Relaxed structures: Pbcn CaB2O4(101) on I4/mmm Rb2CaH4(001)

1 cell of CaB2O4(101) on 3 of Rb2CaH4(001), with [010] along [010]; the film is strained by +4.3% and +1.9% in the plane and −2.1% along its normal. The learned potential PET-MAD placed the film on the substrate, for up to three pairs of terminations. DFT then relaxed up to 6 Å on each side of the interface, with the rest of the substrate held and the rest of the film rigid, and the same atoms of each slab alone.

The interface (28 B, 23 Ca, 36 H, 56 O and 18 Rb atoms), relaxed in r2SCAN+rVV10:
161
Lattice="4.459 0 0 0 13.3771 0 0 0 53.76" pbc="T T F"
H 0 4.451 7.458
H 0 8.91 7.458
H 0 13.369 7.458
Rb 2.23 2.224 7.554
Rb 2.23 6.683 7.554
Rb 2.23 11.142 7.554
H 2.227 0.002 9.767
Ca 4.458 0.001 9.75
H 0.004 2.231 9.77
H 2.227 4.461 9.767
Ca 4.458 4.46 9.75
H 0.004 6.69 9.77
H 2.227 8.92 9.767
Ca 4.458 8.919 9.75
H 0.004 11.149 9.77
Rb 2.229 2.229 11.924
Rb 2.229 6.689 11.924
Rb 2.229 11.148 11.924
H 0 0 12.047
H 0 4.459 12.047
H 0 8.918 12.047
H 2.229 2.229 14.8
H 2.229 6.689 14.8
H 2.229 11.148 14.8
Rb 0 0 14.924
Rb 0 4.459 14.924
Rb 0 8.918 14.924
H 2.229 0 17.102
H 0 2.229 17.102
Ca 2.229 2.229 17.102
H 2.229 4.459 17.102
H 0 6.689 17.102
Ca 2.229 6.689 17.102
H 2.229 8.918 17.102
H 0 11.148 17.102
Ca 2.229 11.148 17.102
Rb 0 0 19.28
Rb 0 4.459 19.28
Rb 0 8.918 19.28
H 2.229 2.229 19.404
H 2.229 6.689 19.404
H 2.229 11.148 19.404
H 0 0 22.157
H 0 4.459 22.157
H 0 8.918 22.157
Rb 2.229 2.229 22.28
Rb 2.229 6.689 22.28
Rb 2.229 11.148 22.28
H 0 6.688 24.296
H 4.454 2.23 24.392
H 2.213 4.488 24.38
Ca 4.443 4.453 24.388
Ca 0.008 8.922 24.429
H 2.238 8.973 24.393
H 2.232 13.337 24.506
Ca 0.002 0.003 24.569
H 0.006 11.146 24.579
Rb 2.228 6.8 26.352
Rb 2.198 2.341 26.575
H 4.346 4.754 26.597
H 0.015 8.596 26.716
Rb 2.28 10.996 26.76
H 0.006 13.364 27.017
B 4.16 4.36 27.909
O 0.032 3.028 28.061
O 2.693 4.595 28.091
O 0.498 5.389 28.643
B 1.892 5.427 28.829
O 2.374 9.091 28.965
Ca 4.364 7.775 29.245
Ca 0.055 1.25 29.295
O 2.35 6.448 29.587
B 1.958 10.105 29.68
O 0.549 10.247 29.884
O 2.781 11.133 30.196
B 4.189 11.345 30.156
O 2.19 1.5 30.29
O 0.161 12.577 30.399
B 2.568 2.671 30.841
O 3.963 2.836 30.987
O 1.736 3.69 31.282
B 0.338 3.845 31.482
O 4.335 7.645 31.522
Ca 2.374 6.259 31.823
Ca 2.094 12.954 31.804
O 4.392 4.901 32.167
B 0.3 8.66 32.255
O 1.703 8.763 32.471
B 2.523 9.841 32.807
O 3.929 9.621 32.853
O 2.093 11.057 33.121
O 0.093 13.368 33.096
B 4.133 1.184 33.498
O 2.725 1.413 33.462
O 0.495 2.246 33.898
B 1.903 2.36 34.085
O 2.336 6.132 34.114
Ca 4.349 4.754 34.464
Ca 0.121 11.443 34.463
O 2.333 3.384 34.81
B 1.903 7.15 34.844
O 0.496 7.264 35.036
B 4.131 8.324 35.434
O 2.724 8.097 35.469
O 0.099 9.522 35.809
O 2.148 11.916 35.765
B 2.573 13.115 36.14
O 3.981 13.343 36.103
O 1.75 0.798 36.539
B 0.343 0.913 36.727
O 4.378 4.681 36.762
Ca 2.362 3.309 37.107
Ca 2.122 9.998 37.107
O 4.376 1.936 37.456
B 0.35 5.704 37.487
O 1.758 5.82 37.673
O 3.984 6.649 38.109
B 2.576 6.882 38.074
O 0.099 10.471 38.408
O 2.149 8.079 38.454
B 4.133 11.669 38.786
O 2.725 11.898 38.751
O 0.495 12.73 39.186
O 2.336 3.24 39.402
B 1.903 12.845 39.373
Ca 4.349 1.861 39.752
Ca 0.121 8.551 39.751
O 2.333 0.492 40.098
B 1.903 4.258 40.132
O 0.496 4.372 40.324
B 4.131 5.432 40.722
O 2.724 5.204 40.757
O 0.091 6.621 41.142
O 2.087 8.927 41.103
B 2.521 10.139 41.427
O 3.926 10.356 41.375
O 1.698 11.217 41.755
O 4.423 1.614 42.026
B 0.297 11.308 41.986
Ca 2.338 0.297 42.407
Ca 2.101 7.064 42.461
B 0.374 2.698 42.654
O 4.325 12.315 42.725
O 1.768 2.868 42.835
O 3.995 3.712 43.115
B 2.6 3.893 43.253
O 2.234 5.063 43.795
O 0.211 7.359 43.967
O 2.834 8.818 44.13
B 4.236 8.604 44.197
O 0.601 9.695 44.449
O 2.305 0.215 44.643
B 2.012 9.847 44.668
Ca 0.124 5.203 44.791
Ca 4.325 12.229 44.992
O 2.428 10.919 45.285
B 1.907 1.089 45.591
O 0.515 1.086 45.895
O 0.068 3.455 46.011
B 4.11 2.209 46.084
O 2.757 1.897 46.286

The strained slab of Pbcn CaB2O4(101) alone (28 B, 14 Ca and 56 O atoms), relaxed in r2SCAN+rVV10:
98
Lattice="4.459 0 0 0 13.3771 0 0 0 32" pbc="T T F"
O 2.775 4.752 6.798
B 4.125 4.437 7.039
O 0.072 3.191 7.157
O 0.533 5.56 7.207
B 1.926 5.544 7.516
O 2.407 9.06 7.848
Ca 4.33 7.776 8.124
Ca 0.118 1.399 8.303
O 2.325 6.386 8.488
B 1.996 10.132 8.472
O 0.584 10.284 8.687
B 4.22 11.378 8.937
O 2.817 11.162 9.009
O 0.193 12.624 9.164
O 2.228 1.538 9.306
B 2.603 2.698 9.868
O 4 2.861 10.017
O 1.774 3.721 10.296
O 4.325 7.668 10.387
B 0.376 3.886 10.471
Ca 2.349 6.296 10.717
Ca 2.09 12.922 10.659
O 4.422 4.976 11.088
B 0.292 8.671 11.135
O 1.694 8.758 11.368
O 3.921 9.621 11.748
B 2.515 9.839 11.694
O 2.082 11.053 12.009
O 0.091 13.358 11.981
B 4.131 1.171 12.404
O 2.724 1.399 12.369
O 0.493 2.232 12.804
B 1.901 2.346 12.991
O 2.335 6.118 13.02
Ca 4.347 4.74 13.371
Ca 0.119 11.43 13.369
O 2.331 3.37 13.717
B 1.901 7.137 13.75
O 0.494 7.25 13.942
B 4.13 8.31 14.34
O 2.722 8.083 14.376
O 0.097 9.509 14.715
O 2.146 11.902 14.671
B 2.571 13.101 15.047
O 3.979 13.329 15.009
O 1.748 0.785 15.445
B 0.341 0.9 15.633
O 4.376 4.667 15.668
Ca 2.361 3.296 16.014
Ca 2.12 9.984 16.013
O 4.374 1.923 16.362
B 0.348 5.69 16.393
O 1.756 5.807 16.579
O 3.982 6.636 17.015
B 2.575 6.868 16.98
O 0.097 10.458 17.314
O 2.147 8.065 17.36
B 4.131 11.655 17.692
O 2.724 11.884 17.657
O 0.493 12.717 18.092
O 2.335 3.226 18.308
B 1.901 12.831 18.279
Ca 4.347 1.848 18.659
Ca 0.119 8.537 18.657
O 2.331 0.478 19.005
B 1.901 4.244 19.038
O 0.494 4.358 19.23
B 4.13 5.418 19.628
O 2.722 5.19 19.664
O 0.089 6.608 20.048
O 2.085 8.913 20.01
B 2.519 10.125 20.333
O 3.924 10.342 20.282
O 1.696 11.203 20.662
O 4.422 1.6 20.933
B 0.295 11.294 20.893
Ca 2.336 0.284 21.314
Ca 2.099 7.05 21.368
B 0.372 2.684 21.56
O 4.324 12.301 21.632
O 1.767 2.854 21.741
O 3.994 3.699 22.022
B 2.598 3.879 22.159
O 2.232 5.049 22.701
O 0.209 7.345 22.873
O 2.833 8.805 23.036
B 4.234 8.59 23.104
O 0.599 9.682 23.355
O 2.303 0.201 23.549
B 2.01 9.834 23.574
Ca 0.122 5.19 23.697
Ca 4.324 12.216 23.898
O 2.426 10.905 24.192
B 1.905 1.076 24.497
O 0.513 1.072 24.802
O 0.066 3.441 24.917
B 4.108 2.196 24.991
O 2.755 1.883 25.193
